Relaxed structures: Ba3Be on amorphous HfO2

The learned potential PET-MAD made the oxide and the electrode by melting and quenching. DFT then relaxed the atoms toward forces of 0.1 eV/Å.

A periodic stack of oxide and electrode (Ba19Be6Hf42O84), relaxed in r2SCAN:
151
Lattice="10.5 0 0 0 10.5 0 0 0 26.2467" pbc="T T T"
Hf 3.699 5.988 0.108
O 8.616 3.374 0.177
Hf 5.11 0.391 0.279
O 1.007 2.442 0.818
O 6.713 9.461 0.821
Hf 6.661 7.312 0.898
O 0.066 8.117 1.201
O 0.4 4.973 1.521
O 5.308 5.942 1.493
O 8.761 1.075 1.57
O 3.145 4.512 1.554
O 2.913 7.075 1.719
O 4.298 9.698 1.779
O 5.757 1.36 2.045
Hf 10.104 9.991 1.966
O 8.335 6.767 2.141
Hf 1.66 3.515 2.446
Hf 10.284 6.559 2.518
O 1.547 10.178 2.509
O 6.238 7.91 2.854
Hf 2.972 8.727 2.918
Hf 6.458 9.914 2.878
Hf 4.014 5.632 3.079
O 8.616 9.204 3.146
O 2.796 1.993 3.307
Hf 8.723 2.229 3.312
Hf 4.786 2.018 3.631
O 10.469 3.323 3.63
O 10.117 0.68 3.734
O 5.115 4.044 3.691
O 0.982 7.696 3.741
O 7.44 0.897 4.074
O 7.727 3.792 4.077
O 2.377 4.746 4.063
Hf 7.792 7.398 4.136
O 4.87 0.049 4.216
O 3.927 7.322 4.197
O 9.4 5.973 4.33
Hf 1.511 0.736 4.506
O 2.444 9.533 4.874
O 6.915 9.153 4.997
O 6.414 6.368 5.272
Hf 8.816 10.319 5.302
Hf 9.474 4.176 5.41
Hf 6.23 4.27 5.465
O 5.552 2.223 5.579
O 9.198 2.155 5.614
O 9.264 8.272 5.591
Hf 0.907 8.274 5.666
O 2.174 2.093 5.904
Hf 2.44 4.048 6.041
O 0.35 10.268 6.043
Hf 5.78 0.044 6.058
O 4.333 4.94 6.194
Hf 4.375 7.14 6.24
O 0.603 4.58 6.503
O 2.379 7.198 6.569
O 7.914 4.493 6.727
O 7.618 0.17 6.905
O 4.858 8.984 6.904
Ba 7.977 7.145 7.664
Ba 1.601 1.025 8.243
Ba 8.084 2.238 8.215
Ba 1.28 6.039 8.882
Ba 4.858 4.614 9.126
Ba 4.647 8.767 9.624
Be 3.483 5.918 11.55
Ba 4.203 1.756 11.82
Ba 9.152 10.331 12.021
Ba 0.89 4.106 12.802
Be 4.047 4.716 13.162
Ba 6.27 7.087 13.424
Ba 2.197 7.907 13.606
Ba 7.037 3.276 14.485
Be 3.902 3.218 14.661
Be 3.914 5.143 15.261
Ba 5.059 0.238 15.438
Ba 1.519 1.768 16.392
Be 4.339 3.446 16.796
Ba 1.614 5.853 17.607
Be 5.74 2.064 17.833
Ba 8.282 9.137 17.756
Ba 5.96 5.997 17.921
Ba 8.745 2.98 18.362
Ba 3.627 9.254 18.779
O 6.19 2.646 19.34
Hf 4.186 3.242 19.448
O 8.375 0.505 19.515
O 10.366 5.09 19.607
O 6.14 9.33 19.619
O 7.697 7.003 19.869
O 2.832 4.942 19.991
O 4.823 7.151 20.071
Hf 6.454 0.746 20.161
Hf 1.201 3.722 20.294
Hf 10.136 0.401 20.425
O 2.77 2.356 20.694
O 10.149 2.413 20.681
O 1.615 10.283 20.735
Hf 9.329 6.342 20.821
O 5.298 4.516 20.898
Hf 6.406 8.025 21.141
O 9.76 8.907 21.134
Hf 3.917 5.981 21.422
O 8.553 4.496 21.569
O 4.959 0.755 21.721
O 7.305 1.941 21.709
Hf 1.236 8.481 21.766
Hf 3.014 0.779 21.94
Hf 6.719 3.818 22.075
O 7.059 9.816 22.097
O 2.252 6.801 22.174
O 0.927 3.884 22.331
O 9.741 0.693 22.438
O 7.951 7.382 22.497
O 10.334 6.577 22.587
O 2.994 9.329 22.592
Hf 9.673 2.767 22.731
O 4.998 7.453 22.664
O 3.396 4.743 23.093
Hf 8.9 9.28 23.084
Hf 6.457 0.932 23.433
O 5.412 2.788 23.488
O 0.472 9.045 23.542
Hf 1.389 5.505 23.552
O 2.474 1.629 23.681
O 6.96 5.037 23.653
O 7.942 2.614 23.952
O 9.76 4.465 24.076
Hf 8.682 6.268 24.123
Hf 4.002 8.453 24.167
O 8.023 0.036 24.412
Hf 3.672 3.257 24.42
O 5.093 10.17 24.525
O 10.444 2.119 24.756
O 9.036 8.134 24.826
O 2.535 7.053 24.876
O 2.004 4.276 25.202
Hf 6.867 3.928 25.332
O 0.168 6.236 25.285
Hf 1.651 1.013 25.547
Hf 0.621 8.279 25.454
O 2.335 9.6 25.459
O 4.869 4.375 25.624
O 6.53 1.711 25.733
O 5.021 7.467 25.705
Hf 8.715 1.357 25.773
O 7.582 5.871 25.882
O 3.552 1.673 26.024
Hf 0.028 4.049 25.955
O 10.386 10.389 26.155

A periodic stack of oxide and electrode (Ba19Be6Hf42O84), relaxed in r2SCAN:
151
Lattice="10.5 0 0 0 10.5 0 0 0 27.0127" pbc="T T T"
O 0.865 0.72 0.088
O 6.602 8.335 0.204
O 4.685 0.658 0.325
Hf 7.595 10.115 0.315
O 9.824 7.239 0.457
Hf 2.732 6.851 0.711
O 7.299 1.63 0.827
O 1.226 5.235 0.877
O 9.546 9.709 1.228
O 4.192 2.734 1.506
O 3.727 8.606 1.659
O 7.093 6.363 1.776
Hf 5.551 7.713 1.832
O 9.89 2.777 1.881
O 6.344 3.738 1.922
O 2.477 0.33 1.982
Hf 0.283 0.823 1.998
O 4.179 6 2.031
O 6.275 9.772 2.143
O 1.588 7.453 2.306
Hf 4.571 0.872 2.351
Hf 10.096 7.919 2.412
Hf 0.403 4.423 2.516
Hf 7.764 2.51 2.649
O 9.574 5.888 2.738
Hf 4.475 4.209 2.848
O 2.353 4.307 3.199
Hf 2.489 9.024 3.242
O 8.858 0.743 3.382
O 8.383 8.145 3.394
O 0.552 9.725 3.364
O 6.328 1.356 3.575
Hf 7.691 6.089 3.761
O 0.872 1.804 3.861
O 8.305 4.028 4.004
O 5.996 7.792 3.954
Hf 7.28 9.848 3.975
O 4.045 10.128 3.996
O 3.907 2.346 4.052
O 5.771 4.911 4.345
O 0.385 7.384 4.502
O 3.175 7.643 4.727
Hf 2.155 3.002 4.912
O 0.517 4.476 4.903
Hf 10.205 0.521 5.073
Hf 1.802 6.191 5.278
O 8.724 9.644 5.519
O 8.605 6.327 5.595
O 6.131 10.007 5.629
Hf 4.376 0.874 5.653
Hf 4.892 8.221 5.685
O 3.203 4.622 5.823
Hf 9.106 4.101 5.927
O 9.436 2.105 6.065
O 2.511 1.512 6.192
Hf 5.305 4.486 6.235
Hf 9.894 8.02 6.169
O 0.603 9.699 6.257
O 5.234 2.422 6.575
O 5.372 6.565 6.676
O 7.282 4.133 6.775
O 3.944 9.67 6.769
O 1.12 6.874 6.928
Ba 7.376 1.29 7.583
Ba 1.991 10.359 8.234
Ba 7.406 6.093 8.573
Ba 1.074 5.704 9.149
Ba 9.273 8.776 10.895
Ba 3.998 2.78 11.303
Ba 9.6 2.783 11.314
Ba 4.166 7.52 11.419
Be 9.627 5.973 12.12
Be 1.123 6.628 12.604
Be 2.47 5.145 13.35
Ba 1.532 10.258 13.424
Be 0.348 4.847 13.469
Ba 6.747 5.017 13.536
Ba 6.628 10.333 13.55
Be 1.621 3.188 13.665
Be 1.481 4.547 15.324
Ba 9.727 7.153 15.4
Ba 3.574 7.19 15.623
Ba 9.583 2.401 15.744
Ba 3.864 2.348 15.985
Ba 6.048 4.646 18.833
Ba 1.557 4.547 19.083
Ba 8.532 8.038 19.635
O 8.18 5.482 19.997
Ba 2.336 8.907 20.024
O 1.904 2.156 20.26
O 7.206 10.181 20.283
Hf 3.866 1.842 20.497
O 9.108 2.52 20.469
O 4.3 10.493 20.504
O 5.864 2.524 20.636
O 2.061 6.264 21.063
O 0.471 10.422 21.062
Hf 7.542 1.393 21.184
O 4.882 5.024 21.155
O 4.454 7.941 21.197
Hf 8.819 4.429 21.448
Hf 0.351 1.921 21.47
O 0.283 4.247 21.474
Hf 5.805 9.35 21.596
O 9.711 7.705 21.997
Hf 3.735 6.391 22.187
O 3.793 2.401 22.488
O 7.49 3.224 22.529
Hf 5.397 3.661 22.452
O 9.117 0.789 22.593
Hf 0.728 6.188 22.609
O 6.446 0.623 22.705
O 1.717 8.442 22.692
Hf 10.444 9.479 22.765
O 8.773 5.496 23.224
O 1.068 2.005 23.323
Hf 7.965 7.467 23.304
O 6.221 8.606 23.387
O 3.772 4.684 23.525
O 6.163 4.959 23.802
O 1.155 4.704 23.95
O 4.231 7.175 24.092
O 8.845 9.068 24.078
Hf 7.753 0.888 24.312
Hf 2.599 3.14 24.252
Hf 2.298 7.956 24.605
O 0.769 9.952 24.624
O 9.11 2.536 24.653
Hf 7.816 4.119 24.702
O 0.298 7.175 24.756
O 6.599 2.401 25.105
O 6.982 6.907 25.099
O 2.606 1.368 25.305
Hf 0.303 1.503 25.262
Hf 4.784 5.449 25.274
Hf 5.553 8.492 25.31
O 3.74 9.357 25.309
O 6.613 10.223 25.548
O 4.115 3.62 25.829
Hf 0.606 5.218 25.846
O 2.519 6.119 25.814
O 9.095 0.319 25.906
O 1.058 3.264 25.883
O 9.063 5.11 26.01
Hf 10.095 8.899 26.088
O 6.488 4.661 26.374
Hf 2.852 0.037 26.714
O 1.748 8.534 26.726
O 4.675 6.982 26.755
Hf 7.955 6.641 26.914
Hf 5.692 2.839 27.003

A periodic stack of oxide and electrode (Ba19Be6Hf42O84), relaxed in r2SCAN:
151
Lattice="10.5 0 0 0 10.5 0 0 0 26.5804" pbc="T T T"
O 6.712 0.637 0.148
O 1.453 0.998 0.089
Hf 8.738 6.752 0.115
Hf 0.979 4.293 0.23
O 10.389 5.963 0.831
Hf 6.225 9.214 0.795
O 2.424 6.022 0.864
O 9.769 8.444 0.925
O 4.876 5.179 1.049
O 7.806 5.11 1.236
Hf 1.137 7.659 1.398
Hf 10.428 1.359 1.466
O 8.319 2.138 1.506
O 4.903 7.703 1.497
O 4.532 10.308 1.529
O 4.948 2.388 1.648
O 2.726 3.601 1.553
O 7.489 7.624 1.631
O 2.138 9.44 1.683
O 10.468 3.414 1.767
Hf 6.206 6.128 2.189
Hf 6.483 1.381 2.396
O 7.173 9.974 2.468
O 1.508 1.449 2.65
Hf 8.656 3.92 2.677
Hf 3.211 5.307 2.83
Hf 8.902 8.802 2.838
O 9.895 0.057 3.021
Hf 3.718 9.127 3.013
O 2.638 7.39 3.112
Hf 3.409 1.971 3.155
O 0.144 7.762 3.192
O 7.272 5.227 3.724
O 7.188 2.786 3.756
O 4.892 6.049 3.797
O 5.133 0.997 3.858
O 4.146 3.676 3.913
O 9.743 5.111 3.878
O 1.801 5.263 4.22
O 2.821 10.497 4.176
O 9.834 2.431 4.301
Hf 0.812 0.667 4.505
O 8.302 7.941 4.534
O 5.098 8.762 4.465
O 2.034 2.456 4.898
Hf 1.265 7.429 4.904
Hf 5.806 4.279 4.998
Hf 0.483 3.986 5.163
Hf 8.573 6.087 5.235
O 0.751 9.345 5.435
O 7.413 0.456 5.708
Hf 5.5 10.422 5.697
Hf 8.336 2.256 5.806
Hf 4.949 7.325 5.901
O 6.617 5.959 6.003
O 10.371 6.636 6.053
O 2.913 7.371 6.079
O 9.159 4.168 6.256
O 6.629 3.151 6.415
O 4.365 4.61 6.54
O 4.268 1.314 6.552
Hf 3.179 3.001 6.564
O 1.488 4.142 6.924
Ba 8.92 9.284 7.02
Ba 2.544 9.954 7.615
Be 5.527 8.798 7.769
Ba 6.733 5.172 8.425
Ba 2.624 6.028 8.375
Ba 0.102 2.902 8.743
Ba 5.765 1.583 8.933
Ba 5.543 8.587 10.895
Ba 8.853 1.117 12.169
Be 5.684 1.209 12.252
Ba 2.451 1.18 12.731
Ba 5.749 4.272 13.535
Ba 2.487 7.214 13.786
Ba 8.787 7.621 13.897
Be 9.83 0.183 15.134
Ba 6.165 0.243 15.153
Ba 10.362 3.528 15.53
Be 8.811 9.494 16.48
Be 1.897 6.121 16.709
Ba 1.615 9.776 17.4
Ba 5.193 7.496 17.601
Ba 3.32 3.599 18.029
Ba 9.438 6.747 18.179
Be 2.211 6.508 18.764
Ba 8.119 0.633 19.183
O 1.156 7.167 19.802
O 4.131 8.026 20.018
O 4.767 4.323 20.059
O 1.57 3.195 20.208
O 6.767 6.56 20.185
O 1.144 10.381 20.166
O 9.563 5.148 20.398
O 9.197 8.724 20.611
Hf 1.14 5.107 20.688
O 6.357 9.767 20.695
O 7.124 2.983 20.807
Hf 4.458 6.175 20.871
Hf 0.69 8.59 21.044
Hf 7.717 4.997 21.116
Hf 1.092 1.584 21.215
Hf 4.419 9.546 21.301
O 3.821 1.129 21.425
O 9.617 1.58 21.387
Hf 7.445 8.182 21.374
Hf 5.044 2.96 21.5
O 2.866 5.628 21.893
O 2.429 8.978 22.214
O 5.403 7.767 22.293
O 5.814 4.873 22.375
O 8.175 6.522 22.449
Hf 8.011 2.144 22.518
O 0.666 4.569 22.648
O 0.435 7.338 22.687
O 6.052 1.956 22.99
O 3.688 3.241 23.028
O 8.309 4.017 23.042
O 1.566 1.716 23.161
O 7.631 9.151 23.266
O 4.791 10.048 23.311
Hf 3.706 1.242 23.658
Hf 9.778 5.822 23.657
Hf 2.457 4.795 23.811
O 0.127 9.923 23.892
Hf 1.659 8.415 24.038
Hf 5.867 8.553 24.125
O 8.62 1.203 24.223
O 2.958 6.784 24.326
Hf 6.408 4.893 24.363
O 2.453 10.339 24.589
Hf 8.937 9.472 24.848
Hf 0.555 1.256 24.887
O 0.768 5.336 25.007
O 5.777 6.707 24.999
O 9.766 7.612 24.959
O 4.319 4.817 25.139
O 8.233 5.554 25.095
O 2.3 3.38 25.49
O 6.461 3.313 25.636
O 4.121 1.447 25.66
O 7.351 8.572 25.803
O 4.663 8.881 25.814
O 10.071 2.812 25.886
Hf 7.967 2.007 26.036
O 2.109 8.294 26.115
Hf 3.973 6.755 26.153
O 9.508 0.333 26.322
Hf 4.179 3.295 26.551
Hf 3.056 10.179 26.566

A periodic stack of oxide and electrode (Ba19Be6Hf42O84), relaxed in r2SCAN:
151
Lattice="10.5 0 0 0 10.5 0 0 0 26.8362" pbc="T T T"
O 8.633 8.575 0.033
O 9.508 0.415 0.207
Hf 5.296 4.384 0.242
O 4.453 0.246 0.345
Hf 7.204 7.152 0.514
Hf 3.416 7.046 0.566
Hf 3.195 1.826 0.997
O 9.082 6.177 0.995
O 6.972 0.042 1.177
O 8.795 3.05 1.166
O 1.594 6.366 1.171
O 5.337 7.749 1.181
O 0.426 8.851 1.164
O 1.628 0.575 1.252
O 4.003 5.361 1.66
O 3.139 8.704 1.746
O 6.682 5.383 1.812
Hf 9.071 9.543 1.862
O 5.224 2.932 2.038
Hf 5.023 9.627 1.974
Hf 7.208 1.944 2.094
Hf 8.805 4.808 2.392
O 7.754 8.141 2.461
O 2.462 2.916 2.675
O 3.719 0.595 2.806
Hf 2.189 5.005 2.784
Hf 1.744 9.784 2.835
O 8.795 0.755 2.917
O 0.163 4.207 2.917
O 7.715 3.446 3.442
Hf 5.208 5.107 3.433
O 10.358 9.133 3.596
O 6.299 1.335 3.881
O 5.498 9.017 3.93
Hf 4.144 2.345 4.026
O 8.677 6.051 4.029
O 3.461 6.222 4.021
O 1.047 0.852 4.132
Hf 0.785 2.873 4.333
Hf 7.425 7.696 4.444
O 2.575 8.918 4.478
O 0.9 6.328 4.714
Hf 9.611 0.182 4.793
O 5.854 6.536 4.813
O 5.537 3.737 4.969
O 7.91 9.593 5.131
O 9.435 2.137 5.247
Hf 7.39 2.835 5.36
O 2.587 2.866 5.423
Hf 4.051 7.776 5.362
Hf 5.966 10.437 5.479
O 4.311 0.991 5.581
Hf 2.412 4.917 5.646
Hf 0.993 8.129 5.64
Hf 9.633 5.757 5.849
O 0.493 4.163 6.06
O 8.18 7.162 6.292
O 8.179 4.313 6.436
O 0.079 9.819 6.369
O 5.267 8.886 6.569
O 6.961 1.342 6.651
O 3.735 6.188 6.709
Ba 2.333 0.685 6.944
O 0.306 6.965 7.15
Ba 6.174 5.774 7.391
Ba 8.989 8.787 8.258
Ba 9.613 3.114 8.428
Ba 2.306 6.72 8.898
Ba 5.802 1.124 9.312
Be 8.507 0.845 10.932
Ba 7.383 6.452 11.403
Ba 1.025 0.347 11.67
Be 7.66 9.615 11.682
Be 6.837 1.041 12.376
Be 8.682 0.287 13.128
Ba 8.981 3.399 13.17
Ba 4.412 3.433 13.315
Ba 4.783 9.121 13.39
Ba 9.39 7.984 14.398
Ba 0.879 1.051 15.983
Ba 6.97 1.06 16.075
Ba 0.593 5.123 17.712
Ba 6.731 4.767 18.382
Ba 2.522 8.478 18.521
Be 9.033 1.821 18.617
O 7.59 1.369 18.811
Be 0.447 2.335 18.904
Ba 3.536 2.251 18.92
Ba 8.108 9.062 19.139
O 0.349 8.933 20.144
O 1.534 5.968 20.545
Hf 0.47 0.495 20.68
Hf 7.146 1.592 20.828
O 7.288 3.591 20.759
O 5.671 5.742 20.845
O 3.749 8.096 20.788
O 5.092 1.541 20.993
Hf 10.411 7.174 21.006
Hf 3.756 6.08 21.128
O 8.89 0.416 21.184
O 3.115 3.93 21.29
O 6.368 9.732 21.257
O 2.54 0.698 21.405
Hf 0.96 3.97 21.428
O 8.385 7.513 21.458
O 9.685 5.14 21.754
Hf 7.503 5.31 21.81
Hf 4.289 9.825 21.766
O 0.298 2.18 22.244
Hf 4.129 2.616 22.49
Hf 7.232 8.63 22.711
O 0.348 10.186 22.659
O 7.466 1.739 22.826
O 0.419 7.146 22.957
Hf 9.357 0.952 23.238
O 3.667 6.463 23.169
O 6.692 6.706 23.235
O 2.744 9.206 23.194
O 1.324 4.632 23.291
O 4.225 0.716 23.383
O 5.276 8.829 23.429
Hf 1.944 0.641 23.503
O 5.367 3.682 23.504
O 8.081 4.381 23.622
O 2.642 2.614 23.896
Hf 9.959 5.373 23.936
Hf 2.042 7.532 24.021
O 8.343 9.727 23.981
Hf 6.932 2.857 24.482
Hf 5.199 6.892 24.599
O 0.34 0.988 24.866
O 8.556 1.722 25.113
O 6.165 0.819 25.15
O 9.222 6.622 25.232
Hf 4.58 10.08 25.151
O 10.379 3.915 25.265
Hf 2.156 4.035 25.285
O 1.334 6.037 25.396
O 0.894 8.525 25.429
O 2.645 0.208 25.45
O 3.688 8.068 25.568
O 6.319 8.644 25.727
O 3.883 5.525 25.82
Hf 7.703 10.25 25.89
O 6.327 5.916 26.02
O 3.832 3.131 26.424
Hf 0.921 10.23 26.404
Hf 9.946 2.453 26.479
O 6.684 3.155 26.453
Hf 0.008 7.101 26.69
O 1.448 2.773 26.814

A periodic stack of oxide and electrode (Ba19Be6Hf42O84), relaxed in r2SCAN:
151
Lattice="10.5 0 0 0 10.5 0 0 0 26.4167" pbc="T T T"
Hf 1.524 1.33 0.182
Hf 0.005 8.679 0.276
Hf 8.003 1.235 0.51
O 9.976 2.121 0.568
O 8.088 5.096 0.585
O 6.016 2.07 0.683
O 1.454 9.928 1.021
O 9.128 7.466 1.089
O 9.148 10.07 1.07
O 0.39 4.521 1.28
O 6.61 10.183 1.458
O 6.782 7.251 1.562
O 1.085 7.49 1.604
O 2.815 5.381 1.721
O 5.856 4.499 1.788
O 4.161 9.193 1.943
O 1.508 2.005 2.104
O 8.025 2.567 2.148
Hf 8.031 8.797 2.248
Hf 10.061 2.949 2.493
Hf 7.463 5.546 2.512
Hf 2.301 8.851 2.554
O 4.323 1.287 2.68
Hf 5.91 2.677 2.742
Hf 1.199 5.738 2.778
O 9.324 4.798 3.182
Hf 5.3 10.164 3.484
Hf 2.688 2.088 3.705
O 9.607 9.194 3.743
O 1.936 10.428 3.733
O 1.452 3.79 3.8
O 6.919 9.128 3.941
O 9.624 1.713 4.048
O 4.352 3.364 4.009
O 8.08 6.931 3.98
O 1.964 7.418 4.002
O 6.541 1.328 4.19
O 6.887 4.348 4.292
Hf 0.166 0.133 4.749
O 0.473 5.643 4.938
O 4.435 9.409 5.066
Hf 8.906 5.424 5.17
Hf 8.275 8.629 5.355
O 1.528 1.775 5.461
Hf 8.014 2.016 5.507
Hf 5.184 4.153 5.699
O 8.737 0.118 5.931
O 9.43 3.562 5.887
Hf 1.151 3.848 5.86
Hf 1.104 7.351 5.92
O 0.662 9.364 6.244
O 3.156 3.939 6.335
O 9.425 7.199 6.272
Hf 4.806 7.919 6.462
O 6.373 2.829 6.598
O 5.239 5.928 6.677
O 2.869 7.66 6.786
O 6.869 8.449 6.821
Ba 2.868 0.18 7.174
Be 6.323 9.144 8.136
Ba 3.001 5.577 8.479
Ba 7.497 6.23 8.459
Ba 9.693 9.717 8.615
Ba 6.491 1.886 9.063
Be 4.644 8.929 9.173
Be 2.579 9.258 10.133
Be 6.731 9.243 10.243
Ba 0.443 1.769 11.267
Be 7.98 10.405 11.596
Ba 4.482 6.967 11.658
Ba 0.069 7.57 11.895
Ba 4.491 0.6 12.029
Ba 6.988 3.678 13.822
Ba 7.117 8.343 13.791
Ba 2.099 4.164 14.498
Ba 9.372 0.585 14.887
Be 5.971 0.559 15.115
Ba 2.676 9.397 15.307
Ba 4.296 2.272 17.46
Ba 9.281 6.032 17.828
Ba 6.33 9.014 17.938
Ba 10.378 2.3 18.551
Ba 3.025 6.136 18.876
O 2.37 1.778 19.524
Hf 2.15 10.285 19.523
O 9.157 4.231 19.703
O 8.777 7.837 19.769
O 5.221 2.72 19.948
O 0.6 6.126 20.026
O 0.107 10.082 20.123
O 7.816 1.816 20.214
Hf 7.102 3.777 20.222
O 5.425 7.62 20.209
O 2.284 8.393 20.299
O 7 9.833 20.312
O 4.164 10.421 20.282
Hf 0.115 7.903 20.784
Hf 5.916 1.02 20.986
O 3.285 4.654 20.992
Hf 8.822 0.192 21.058
Hf 3.195 2.693 21.147
O 6.954 5.616 21.1
Hf 7.336 7.696 21.178
Hf 4.188 8.649 21.268
Hf 10.186 4.715 21.366
O 0.999 3.078 21.506
O 9.351 6.595 22.006
O 8.457 3.902 22.323
O 8.523 9.098 22.265
O 4.615 1.752 22.368
O 9.745 1.239 22.504
O 2.239 0.48 22.605
O 7.226 0.786 22.57
O 0.657 8.416 22.667
O 5.518 9.123 22.702
O 1.039 5.614 22.789
Hf 3.005 5.315 22.912
O 4.981 5.743 22.934
O 3.256 7.72 22.851
Hf 6.968 5.219 23.146
Hf 0.965 1.951 23.316
O 2.877 3.259 23.313
O 6.98 7.291 23.318
Hf 8.203 2.251 23.697
Hf 10.313 6.875 23.933
Hf 2.039 9.344 23.857
Hf 7.289 9.575 23.91
O 6.242 3.325 24.024
O 10.033 3.072 24.209
Hf 4.872 7.383 24.272
Hf 4.505 2.171 24.391
O 8.678 5.599 24.575
O 0.952 0.412 24.846
O 5.69 0.528 24.793
O 3.293 6.071 24.881
O 8.282 0.533 24.958
O 8.958 8.258 25.014
O 1.051 8.119 25.104
O 3.723 8.959 25.139
O 6.074 5.863 25.314
O 0.625 5.621 25.408
O 6.257 8.555 25.512
O 7.988 2.986 25.675
O 1.58 3.128 25.694
O 4.248 3.729 25.783
Hf 9.824 4.152 25.921
O 3.482 1.059 25.979
Hf 7.685 6.971 26.016
Hf 6.244 4 26.257
Hf 2.475 4.858 26.258
Hf 4.888 10.091 26.402

A periodic stack of oxide and electrode (Ba19Be6Hf42O84), relaxed in r2SCAN:
151
Lattice="10.5 0 0 0 10.5 0 0 0 26.4851" pbc="T T T"
O 6.793 1.127 0.003
Hf 2.769 1.731 0.209
O 3.869 3.547 0.253
Hf 6.153 2.919 0.542
O 1.368 8.501 0.487
Hf 5.46 10.268 0.611
O 8.178 3.506 0.713
Hf 5.74 6.932 0.774
O 4.204 8.56 0.793
O 10.066 5.397 0.907
O 7.028 8.843 0.879
O 4.161 5.941 1.414
O 1.947 0.368 1.504
O 4.543 1.509 1.494
Hf 10.197 3.423 1.45
O 7.593 6.385 1.569
Hf 0.955 6.784 1.586
Hf 0.005 9.866 1.613
O 1.839 2.961 1.831
O 9.798 7.941 1.859
O 10.188 1.502 2.175
Hf 3.495 4.342 2.29
O 5.62 3.581 2.471
O 5.527 10.151 2.705
Hf 7.914 8.097 2.812
O 8.596 10 2.752
O 1.691 5.341 2.924
O 5.705 7.57 2.956
O 2.217 7.783 2.989
Hf 4.019 8.777 3.013
Hf 1.785 1.377 3.32
O 9.301 3.929 3.328
O 7.25 1.87 3.352
Hf 5.226 1.538 3.498
Hf 7.263 3.963 3.801
O 0.494 10.159 3.752
Hf 9.069 1.149 3.93
O 3.426 2.707 3.882
O 3.339 0.103 3.984
O 4.127 5.297 4.037
O 7.271 5.892 4.386
O 9.199 7.845 4.441
O 0.452 2.117 4.641
Hf 2.42 6.44 4.636
O 3.935 8.067 4.924
Hf 10.332 4.008 5.147
O 5.762 3.537 5.241
Hf 5.463 6.64 5.156
O 5.571 0.672 5.336
O 6.763 8.357 5.429
Hf 0.05 9.101 5.527
O 8.802 0.003 5.592
O 1.775 4.544 5.618
Hf 3.808 3.791 5.746
O 1.119 7.403 5.729
Hf 8.324 6.948 6.06
Hf 3.61 10.47 6.081
O 9.446 5.337 6.363
O 3.897 5.868 6.352
O 1.641 10.073 6.389
Hf 6.87 10.112 6.351
O 3.339 1.895 6.556
O 6.578 6.257 6.897
O 9.398 8.264 7.143
O 4.941 9.662 7.342
Ba 7.441 3.688 7.433
Ba 0.984 1.697 7.783
Ba 0.919 6.064 7.957
Ba 4.924 7.155 8.806
Ba 5.131 0.814 9.604
Ba 8.94 9.047 9.721
Be 6.176 8.854 11.494
Ba 9.096 2.461 11.602
Ba 2.271 5.045 12.134
Be 4.467 8.007 12.354
Ba 1.977 9.911 12.368
Be 7.162 10.364 12.488
Ba 7.191 6.145 12.687
Be 5.019 10.209 12.654
Be 6.017 8.867 13.85
Ba 5.913 2.285 14.432
Be 4.495 10.053 14.703
Ba 9.01 9.568 14.79
Ba 3.267 7.304 15.266
Ba 2.264 1.392 16.674
Ba 10.351 5.283 17.029
Ba 5.779 9.195 17.844
Ba 4.093 4.631 18.755
Ba 7.887 2.603 19.033
O 9.955 6.568 19.345
O 2.541 1.44 19.416
Ba 10.131 9.319 19.371
O 6.589 4.834 19.677
O 7.356 8.208 19.725
Hf 0.926 2.454 20.124
O 1.758 4.289 20.246
Hf 7.996 6.238 20.25
O 5.213 10.152 20.233
O 9.768 1.437 20.582
Hf 3.926 1.04 20.896
Hf 0.59 5.951 20.914
O 4.408 3.201 21.072
Hf 6.526 9.023 21.425
O 2.747 6.167 21.451
O 8.675 9.666 21.515
O 6.454 6.659 21.6
O 2.673 9.955 21.587
Hf 6.211 4.459 21.719
O 0.818 7.996 21.665
O 7.556 2.912 21.83
O 1.993 2.182 21.96
O 9.258 6.56 21.998
Hf 2.842 4.189 22.189
O 6.584 0.443 22.349
Hf 8.582 1.144 22.297
Hf 2.812 7.988 22.407
O 4.832 8.245 22.576
Hf 8.972 4.486 22.722
O 0.752 4.805 22.729
Hf 9.648 8.439 22.835
O 4.128 1.121 23.012
O 4.614 5.021 23.038
O 0.06 0.148 23.246
Hf 2.154 0.489 23.315
O 7.517 8.389 23.31
O 9.502 2.604 23.515
O 7.112 5.099 23.553
Hf 6.161 6.942 23.674
O 2.029 6.776 24.038
Hf 5.771 0.893 24.228
O 2.619 9.171 24.161
O 8.153 0.511 24.318
O 2.669 3.92 24.312
O 9.518 5.29 24.705
Hf 1.014 5.083 24.787
O 9.667 8.309 24.761
O 5.679 2.882 24.876
Hf 10.041 1.339 24.996
Hf 4.518 4.559 25.038
O 5.965 9.562 25.093
O 1.58 1.132 25.152
O 4.617 6.717 25.246
O 7.25 7.095 25.524
Hf 7.998 9.174 25.466
O 4.146 0.685 25.676
Hf 2.771 7.842 25.69
O 0.234 3.077 26.012
Hf 8.26 5.449 26.328
O 6.178 4.929 26.371
O 1.918 6.029 26.402
O 9.532 10.431 26.438
